Relaxed point defects in TlTbSe2 (R-3m)

Each is one defect in a periodic cell, named by the atoms that it adds and removes. Nearby atoms may have rearranged, and its site needn't be the most stable one. Unless it was free, the lattice is the bulk crystal's, which may come from another functional.

One interstitial H atom (HSe24Tb12Tl12, charge +1), relaxed in r2SCAN+rVV10:
49
Lattice="-8.2932 2.3941 -7.6919 -2.0733 -8.3792 -7.6919 -10.3665 1.197 7.6919" pbc="T T T"
Tb -10.407 -3.489 -11.625
Se -6.26 -6.008 -9.953
Se -8.337 -2.424 -9.952
Se -10.261 -5.929 -9.901
Se -12.441 -2.394 -9.947
Tl -16.585 -4.787 -7.702
Tl -10.367 -1.212 -7.723
Tl -12.51 -4.696 -7.517
Tl -8.225 -4.749 -7.534
Se -4.15 -7.17 -5.463
Se -12.487 -0.023 -5.475
Se -8.286 -0.002 -5.461
Se -8.293 -7.185 -5.418
Se -18.687 -3.604 -5.409
Se -14.521 -3.582 -5.417
Se -10.37 -3.586 -5.418
Se -6.215 -3.585 -5.419
Tb -10.447 1.158 -4.017
Tb -6.151 1.118 -3.931
Tb -14.507 -5.984 -3.828
Tb -10.369 -5.984 -3.826
Tb -6.216 -5.985 -3.833
Tb -16.609 -2.409 -3.821
Tb -12.446 -2.393 -3.817
Tb -8.293 -2.385 -3.835
Tb -4.148 -2.392 -3.831
Tb -14.518 1.195 -3.814
Se -6.222 -1.194 -2.255
Se -10.354 -1.132 -2.274
Se -12.385 2.378 -2.275
Se -12.445 -4.78 -2.234
Se -8.299 -4.788 -2.248
Se -14.523 -1.201 -2.238
Se -2.076 -1.197 -2.24
Se -16.586 2.388 -2.233
H -9.38 1.673 -1.76
Tl -12.438 -7.179 -0.013
Tl -14.53 -3.582 -0.02
Tl -10.367 -3.587 -0.011
Tl -6.247 -3.606 -0.032
Tl -16.59 -0.017 -0.018
Tl -12.414 0.019 -0.046
Tl -4.162 0.009 -0.034
Tl -8.244 -0.121 0.199
Se -12.44 -2.35 2.225
Se -14.475 1.177 2.223
Se -8.292 -2.408 2.28
Se -10.36 1.199 2.26
Tb -10.365 -1.192 3.868

One Se vacancy (Se23Tb12Tl12, charge +2), relaxed in r2SCAN+rVV10:
47
Lattice="-8.2932 2.3941 -7.6919 -2.0733 -8.3792 -7.6919 -10.3665 1.197 7.6919" pbc="T T T"
Tb -10.357 -3.366 -11.704
Se -6.268 -6.002 -9.975
Se -12.387 -2.406 -9.969
Se -8.332 -2.424 -9.977
Tl -16.587 -4.768 -7.741
Tl -4.17 -4.811 -7.729
Tl -10.343 -1.199 -7.729
Tl -6.252 -1.205 -7.731
Tl -8.303 2.387 -7.684
Tl -12.451 -4.774 -7.5
Tl -8.286 -4.782 -7.5
Se -14.494 -3.607 -5.464
Se -6.244 -3.603 -5.458
Se -12.526 -0.049 -5.499
Se -8.281 -7.186 -5.418
Se -4.076 -7.221 -5.354
Se -18.707 -3.618 -5.392
Se -10.365 -3.578 -5.417
Se -8.292 0.081 -5.352
Tb -10.575 1.078 -4.004
Tb -6.021 1.094 -4.01
Tb -16.605 -2.404 -3.858
Tb -14.479 -5.987 -3.822
Tb -10.347 -5.974 -3.823
Tb -6.194 -5.993 -3.834
Tb -12.464 -2.425 -3.817
Tb -8.289 -2.367 -3.832
Tb -4.154 -2.397 -3.83
Tb -14.552 1.194 -3.818
Se -8.279 -4.78 -2.26
Se -10.367 -1.156 -2.27
Se -6.204 -1.145 -2.274
Se -12.404 2.375 -2.272
Se -12.441 -4.789 -2.23
Se -14.545 -1.214 -2.238
Se -2.081 -1.201 -2.248
Se -16.588 2.394 -2.23
Tl -6.253 -3.612 -0.063
Tl -12.397 0.028 -0.119
Tl -10.351 -3.599 -0.049
Tl -4.137 0.024 -0.039
Tl -8.287 -0.008 0.189
Se -8.297 -2.366 2.225
Se -12.433 -2.307 2.18
Se -14.437 1.161 2.181
Se -10.354 1.207 2.265
Tb -10.35 -1.163 3.869

One Se vacancy (Se23Tb12Tl12), relaxed in r2SCAN+rVV10:
47
Lattice="-8.2932 2.3941 -7.6919 -2.0733 -8.3792 -7.6919 -10.3665 1.197 7.6919" pbc="T T T"
Tb -10.369 -3.525 -11.582
Se -12.415 -2.396 -9.953
Se -6.249 -6.013 -9.935
Se -8.33 -2.401 -9.936
Tl -12.232 -4.912 -7.899
Tl -8.513 -4.909 -7.935
Tl -16.525 -4.766 -7.675
Tl -4.217 -4.801 -7.686
Tl -14.542 -1.213 -7.668
Tl -10.367 -1.215 -7.681
Tl -6.266 -1.249 -7.686
Se -8.289 -7.184 -5.431
Se -4.113 -7.204 -5.392
Se -18.678 -3.6 -5.394
Se -14.523 -3.581 -5.403
Se -10.369 -3.586 -5.428
Se -6.206 -3.583 -5.419
Se -12.449 -0.005 -5.415
Se -8.298 0.041 -5.394
Tb -10.358 -5.982 -3.855
Tb -6.222 -5.979 -3.854
Tb -8.288 -2.396 -3.855
Tb -10.432 1.159 -3.892
Tb -6.169 1.164 -3.889
Tb -14.482 -5.977 -3.838
Tb -16.589 -2.395 -3.811
Tb -12.457 -2.426 -3.827
Tb -4.151 -2.399 -3.823
Tb -14.55 1.202 -3.828
Se -8.287 -4.782 -2.25
Se -10.359 -1.179 -2.257
Se -6.206 -1.173 -2.263
Se -12.422 2.39 -2.257
Se -12.431 -4.787 -2.222
Se -14.514 -1.195 -2.208
Se -2.068 -1.191 -2.242
Se -16.583 2.4 -2.222
Tl -8.29 0.242 -0.204
Tl -12.426 -7.175 -0.013
Tl -10.319 -3.547 0.016
Tl -12.404 0.021 -0.034
Tl -4.163 0.011 0.011
Se -12.423 -2.395 2.253
Se -8.292 -2.404 2.291
Se -14.509 1.213 2.255
Se -10.356 1.204 2.254
Tb -10.347 -1.171 3.853

One Se vacancy (Se23Tb12Tl12, charge +1, atomic moments summing to 0.4 μB), loosely relaxed in r2SCAN+rVV10:
47
Lattice="-8.2932 2.3941 -7.6919 -2.0733 -8.3792 -7.6919 -10.3665 1.197 7.6919" pbc="T T T"
Tb -10.366 -3.491 -11.613
Se -6.253 -5.994 -9.955
Se -12.409 -2.398 -9.957
Se -8.317 -2.416 -9.956
Tl -16.571 -4.772 -7.709
Tl -12.349 -4.837 -7.666
Tl -8.395 -4.844 -7.694
Tl -4.179 -4.805 -7.707
Tl -10.353 -1.194 -7.715
Tl -6.251 -1.215 -7.708
Tl -8.293 2.393 -7.69
Se -14.494 -3.598 -5.454
Se -6.238 -3.6 -5.456
Se -8.286 -7.183 -5.428
Se -4.107 -7.206 -5.392
Se -18.683 -3.603 -5.41
Se -10.365 -3.583 -5.427
Se -12.458 -0.011 -5.443
Se -8.296 0.046 -5.392
Tb -16.59 -2.395 -3.857
Tb -10.463 1.142 -3.921
Tb -6.136 1.149 -3.921
Tb -14.491 -5.979 -3.836
Tb -10.357 -5.979 -3.835
Tb -6.206 -5.984 -3.847
Tb -12.456 -2.417 -3.827
Tb -8.286 -2.382 -3.846
Tb -4.161 -2.402 -3.838
Tb -14.54 1.196 -3.829
Se -8.283 -4.782 -2.256
Se -10.36 -1.173 -2.257
Se -6.209 -1.167 -2.266
Se -2.077 -1.198 -2.257
Se -12.416 2.388 -2.258
Se -12.441 -4.788 -2.234
Se -14.53 -1.206 -2.237
Se -16.587 2.394 -2.234
Tl -12.42 0.013 -0.072
Tl -10.345 -3.584 -0.017
Tl -6.241 -3.6 -0.019
Tl -4.139 0.012 -0.022
Tl -8.288 0.111 0.018
Se -12.429 -2.38 2.233
Se -8.29 -2.371 2.237
Se -14.498 1.201 2.233
Se -10.359 1.202 2.254
Tb -10.35 -1.179 3.855
